Relaxed structures: Fddd RuAl2(001) on P63/mmc GaS(0001)

4 cells of RuAl2(001) on 7 of GaS(0001), with [1-10] along [5-4-10]; the film is strained by +3.0% and +0.7% in the plane and −0.6% along its normal. The learned potential PET-MAD placed the film on the substrate, for up to three pairs of terminations. DFT then relaxed up to 6 Å on each side of the interface, with the rest of the substrate held and the rest of the film rigid, and the same atoms of each slab alone.

The interface (88 Al, 42 Ga, 44 Ru and 42 S atoms), relaxed in r2SCAN+rVV10:
216
Lattice="-1.7892 9.2969 0 -7.1568 -6.198 0 0 0 57.6" pbc="T T F"
S -7.157 -4.129 6.539
S -5.368 -1.03 6.539
S -1.789 -1.03 6.539
S -7.157 2.069 6.539
S -3.578 2.069 6.539
S -5.367 5.168 6.539
S -1.789 5.168 6.539
Ga -7.157 -2.063 7.619
Ga -3.579 -2.063 7.619
Ga -5.368 1.036 7.619
Ga -1.789 1.036 7.619
Ga -7.157 4.135 7.619
Ga -3.579 4.135 7.619
Ga -1.789 7.234 7.619
Ga -7.155 -2.067 10.065
Ga -3.576 -2.066 10.065
Ga -5.366 1.032 10.065
Ga -1.787 1.032 10.065
Ga -7.155 4.131 10.065
Ga -3.576 4.131 10.065
Ga -1.787 7.23 10.065
S -7.157 -4.132 11.141
S -5.368 -1.033 11.141
S -1.789 -1.033 11.141
S -7.157 2.066 11.141
S -3.578 2.066 11.141
S -5.368 5.165 11.141
S -1.789 5.165 11.141
S -7.157 -2.066 14.292
S -3.578 -2.066 14.292
S -5.368 1.033 14.292
S -1.789 1.033 14.292
S -7.157 4.132 14.292
S -3.578 4.132 14.292
S -1.789 7.231 14.292
Ga -7.157 -4.132 15.366
Ga -5.368 -1.033 15.366
Ga -1.789 -1.033 15.366
Ga -7.157 2.066 15.366
Ga -3.578 2.066 15.366
Ga -5.368 5.165 15.366
Ga -1.789 5.165 15.366
Ga -7.157 -4.132 17.803
Ga -5.368 -1.033 17.803
Ga -1.789 -1.033 17.803
Ga -7.157 2.066 17.803
Ga -3.578 2.066 17.803
Ga -5.368 5.165 17.803
Ga -1.789 5.165 17.803
S -7.157 -2.066 18.877
S -3.578 -2.066 18.877
S -5.368 1.033 18.877
S -1.789 1.033 18.877
S -7.157 4.132 18.877
S -3.578 4.132 18.877
S -1.789 7.231 18.877
S -7.157 -4.132 22.028
S -5.368 -1.033 22.028
S -1.789 -1.033 22.028
S -7.157 2.066 22.028
S -3.578 2.066 22.028
S -5.368 5.165 22.028
S -1.789 5.165 22.028
Ga -7.149 -2.061 23.06
Ga -3.582 -2.058 23.107
Ga -1.799 1.039 23.066
Ga -7.153 4.127 23.073
Ga -3.588 4.129 23.1
Ga -1.778 7.23 23.099
Ga -5.366 1.032 23.178
Ga -7.145 -2.036 25.464
Ga -1.832 1.008 25.473
Ga -3.587 4.008 25.541
Ga -7.116 4.131 25.489
Ga -1.682 7.286 25.541
Ga -3.666 -2.003 25.556
Ga -5.357 1.034 25.734
S -7.17 -4.13 26.467
S -1.82 5.132 26.52
S -1.74 -1.064 26.556
S -5.353 5.209 26.598
S -5.537 -1.091 26.875
S -3.451 1.933 26.876
S -7.12 2.245 26.869
Al -7.217 -4.09 29.01
Al -1.753 4.156 29.148
Al -4.506 -3.69 29.167
Ru -6.192 -1.501 29.213
Al -0.899 -0.536 29.163
Ru -2.814 1.619 29.198
Ru -7.158 2.98 29.201
Al -3.563 -0.978 29.303
Al -8.114 0.528 29.281
Al -5.395 1.008 29.329
Al -4.489 3.682 29.266
Ru -3.585 6.237 29.335
Al -6.319 -5.163 31.323
Al -5.352 -2.551 31.383
Al -2.694 -2.108 31.446
Al -7.155 -0.556 31.417
Ru -4.488 0.014 31.441
Al -1.804 0.562 31.374
Al -6.307 2.13 31.446
Al -3.619 2.55 31.419
Ru -0.898 3.101 31.357
Ru -5.412 4.645 31.405
Al -2.674 5.184 31.386
Ru -1.809 7.78 31.424
Al -6.738 -2.861 33.563
Ru -4.052 -2.317 33.58
Al -5.814 -0.206 33.596
Al -3.147 0.244 33.583
Ru -0.464 0.795 33.565
Al -7.649 1.773 33.595
Ru -4.938 2.337 33.584
Al -2.226 2.896 33.571
Al -6.743 4.425 33.564
Al -4.067 4.879 33.573
Ru -1.365 5.429 33.568
Al -3.133 7.545 33.594
Ru -5.836 -3.862 35.752
Al -7.612 -1.759 35.751
Al -4.952 -1.318 35.751
Ru -2.258 -0.763 35.752
Ru -6.731 0.787 35.752
Al -4.034 1.34 35.751
Al -1.374 1.781 35.751
Al -8.507 2.89 35.751
Al -5.847 3.331 35.751
Ru -3.153 3.886 35.752
Al -4.928 5.989 35.751
Al -2.268 6.43 35.751
Al -7.165 -4.082 37.933
Al -4.505 -3.643 37.933
Ru -6.283 -1.54 37.932
Al -3.587 -0.983 37.933
Al -0.927 -0.544 37.933
Al -8.06 0.567 37.933
Al -5.4 1.006 37.933
Ru -2.704 1.559 37.932
Ru -7.177 3.109 37.932
Al -4.481 3.666 37.933
Al -1.821 4.105 37.933
Ru -3.599 6.208 37.932
Al -6.294 -5.192 40.113
Al -5.376 -2.533 40.113
Al -2.716 -2.093 40.113
Al -7.189 -0.543 40.113
Ru -4.494 0.012 40.114
Al -1.797 0.566 40.113
Al -6.27 2.115 40.113
Al -3.61 2.556 40.113
Ru -0.916 3.111 40.114
Ru -5.389 4.661 40.114
Al -2.692 5.214 40.113
Ru -1.811 7.76 40.114
Al -6.742 -2.868 42.294
Ru -4.046 -2.314 42.294
Al -5.823 -0.208 42.295
Al -3.163 0.231 42.294
Ru -0.468 0.785 42.294
Al -7.636 1.78 42.294
Ru -4.941 2.334 42.294
Al -2.245 2.891 42.295
Al -6.718 4.441 42.295
Al -4.058 4.879 42.294
Ru -1.362 5.433 42.294
Al -3.14 7.54 42.295
Ru -5.836 -3.862 44.476
Al -7.612 -1.759 44.474
Al -4.952 -1.318 44.474
Ru -2.258 -0.763 44.476
Ru -6.731 0.787 44.476
Al -4.034 1.34 44.474
Al -1.374 1.781 44.474
Al -8.507 2.89 44.474
Al -5.847 3.331 44.474
Ru -3.153 3.886 44.476
Al -4.928 5.989 44.474
Al -2.268 6.43 44.474
Ru -6.284 -1.54 46.626
Ru -2.706 1.559 46.626
Ru -7.179 3.109 46.626
Ru -3.6 6.208 46.626
Al -7.161 -4.082 46.651
Al -4.51 -3.641 46.651
Al -3.582 -0.983 46.651
Al -0.931 -0.542 46.651
Al -8.055 0.566 46.651
Al -5.404 1.008 46.651
Al -4.477 3.665 46.651
Al -1.826 4.107 46.651
Al -6.289 -5.194 48.841
Al -5.388 -2.538 48.841
Al -2.711 -2.095 48.841
Al -7.184 -0.545 48.841
Ru -4.497 0.007 48.767
Al -1.81 0.561 48.841
Al -6.283 2.11 48.841
Al -3.606 2.554 48.841
Ru -0.918 3.106 48.767
Ru -5.391 4.655 48.767
Al -2.704 5.209 48.841
Ru -1.813 7.754 48.767
Ru -4.048 -2.317 50.892
Ru -0.47 0.781 50.892
Ru -4.943 2.331 50.892
Ru -1.365 5.43 50.892
Al -6.773 -2.844 51.079
Al -5.798 -0.243 51.075
Al -3.195 0.255 51.079
Al -7.668 1.805 51.079
Al -2.22 2.856 51.075
Al -6.692 4.406 51.075
Al -4.089 4.904 51.079
Al -3.114 7.505 51.075

The strained slab of Fddd RuAl2(001) alone (88 Al and 44 Ru atoms), relaxed in r2SCAN+rVV10:
132
Lattice="-1.7892 9.2969 0 -7.1568 -6.198 0 0 0 35.84" pbc="T T F"
Al -7.204 -4.109 6.968
Al -4.463 -3.612 6.968
Al -3.626 -1.01 6.969
Al -0.885 -0.513 6.968
Al -8.099 0.539 6.968
Al -5.358 1.036 6.968
Al -4.521 3.638 6.968
Al -1.779 4.135 6.968
Ru -6.28 -1.536 7.103
Ru -2.702 1.563 7.103
Ru -7.175 3.112 7.103
Ru -3.596 6.211 7.103
Al -6.3 -5.181 9.194
Al -5.365 -2.54 9.194
Al -2.721 -2.082 9.194
Al -7.194 -0.532 9.194
Ru -4.491 0.014 9.222
Al -1.786 0.559 9.194
Al -6.259 2.109 9.194
Al -3.616 2.567 9.194
Ru -0.913 3.113 9.222
Ru -5.385 4.662 9.222
Al -2.681 5.208 9.194
Ru -1.807 7.761 9.222
Al -6.741 -2.863 11.381
Ru -4.044 -2.31 11.387
Al -5.819 -0.206 11.382
Al -3.163 0.236 11.381
Ru -0.465 0.789 11.387
Al -7.636 1.785 11.381
Ru -4.938 2.339 11.387
Al -2.24 2.893 11.382
Al -6.713 4.443 11.382
Al -4.057 4.884 11.381
Ru -1.36 5.438 11.387
Al -3.135 7.542 11.382
Ru -5.833 -3.858 13.558
Al -7.609 -1.755 13.557
Al -4.949 -1.315 13.557
Ru -2.255 -0.759 13.558
Ru -6.728 0.79 13.558
Al -4.031 1.344 13.557
Al -1.371 1.784 13.557
Al -8.504 2.893 13.557
Al -5.844 3.334 13.557
Ru -3.15 3.889 13.558
Al -4.925 5.992 13.557
Al -2.265 6.433 13.557
Al -7.162 -4.078 15.739
Al -4.502 -3.64 15.739
Ru -6.28 -1.536 15.738
Al -3.584 -0.979 15.739
Al -0.924 -0.541 15.739
Al -8.057 0.57 15.739
Al -5.397 1.009 15.739
Ru -2.701 1.563 15.738
Ru -7.174 3.112 15.738
Al -4.479 3.669 15.739
Al -1.819 4.108 15.739
Ru -3.596 6.211 15.738
Al -6.291 -5.188 17.919
Al -5.373 -2.53 17.919
Al -2.713 -2.089 17.919
Al -7.186 -0.54 17.919
Ru -4.492 0.015 17.92
Al -1.794 0.569 17.919
Al -6.267 2.118 17.919
Al -3.607 2.559 17.919
Ru -0.913 3.114 17.92
Ru -5.386 4.664 17.92
Al -2.689 5.217 17.919
Ru -1.808 7.763 17.92
Al -6.739 -2.865 20.101
Ru -4.043 -2.311 20.1
Al -5.82 -0.205 20.101
Al -3.16 0.234 20.101
Ru -0.465 0.788 20.1
Al -7.633 1.784 20.101
Ru -4.938 2.337 20.1
Al -2.242 2.894 20.101
Al -6.715 4.444 20.101
Al -4.055 4.883 20.101
Ru -1.359 5.436 20.1
Al -3.137 7.543 20.101
Ru -5.833 -3.858 22.282
Al -7.609 -1.755 22.281
Al -4.949 -1.315 22.281
Ru -2.255 -0.759 22.282
Ru -6.728 0.79 22.282
Al -4.031 1.344 22.281
Al -1.371 1.784 22.281
Al -8.504 2.893 22.281
Al -5.844 3.334 22.281
Ru -3.15 3.889 22.282
Al -4.925 5.992 22.281
Al -2.265 6.433 22.281
Ru -6.281 -1.536 24.432
Ru -2.703 1.563 24.432
Ru -7.176 3.112 24.432
Ru -3.597 6.211 24.432
Al -7.158 -4.079 24.457
Al -4.507 -3.637 24.457
Al -3.579 -0.98 24.457
Al -0.929 -0.538 24.457
Al -8.053 0.569 24.457
Al -5.402 1.011 24.457
Al -4.474 3.668 24.457
Al -1.823 4.11 24.457
Al -6.286 -5.191 26.647
Al -5.385 -2.535 26.647
Al -2.708 -2.092 26.647
Al -7.181 -0.542 26.647
Ru -4.494 0.01 26.573
Al -1.807 0.564 26.647
Al -6.28 2.113 26.647
Al -3.603 2.557 26.647
Ru -0.915 3.109 26.573
Ru -5.388 4.659 26.573
Al -2.701 5.212 26.647
Ru -1.81 7.758 26.573
Ru -4.046 -2.314 28.698
Ru -0.467 0.785 28.698
Ru -4.94 2.334 28.698
Ru -1.362 5.433 28.698
Al -6.77 -2.841 28.885
Al -5.795 -0.24 28.882
Al -3.192 0.258 28.885
Al -7.665 1.808 28.885
Al -2.217 2.86 28.882
Al -6.69 4.409 28.882
Al -4.087 4.907 28.885
Al -3.111 7.508 28.882
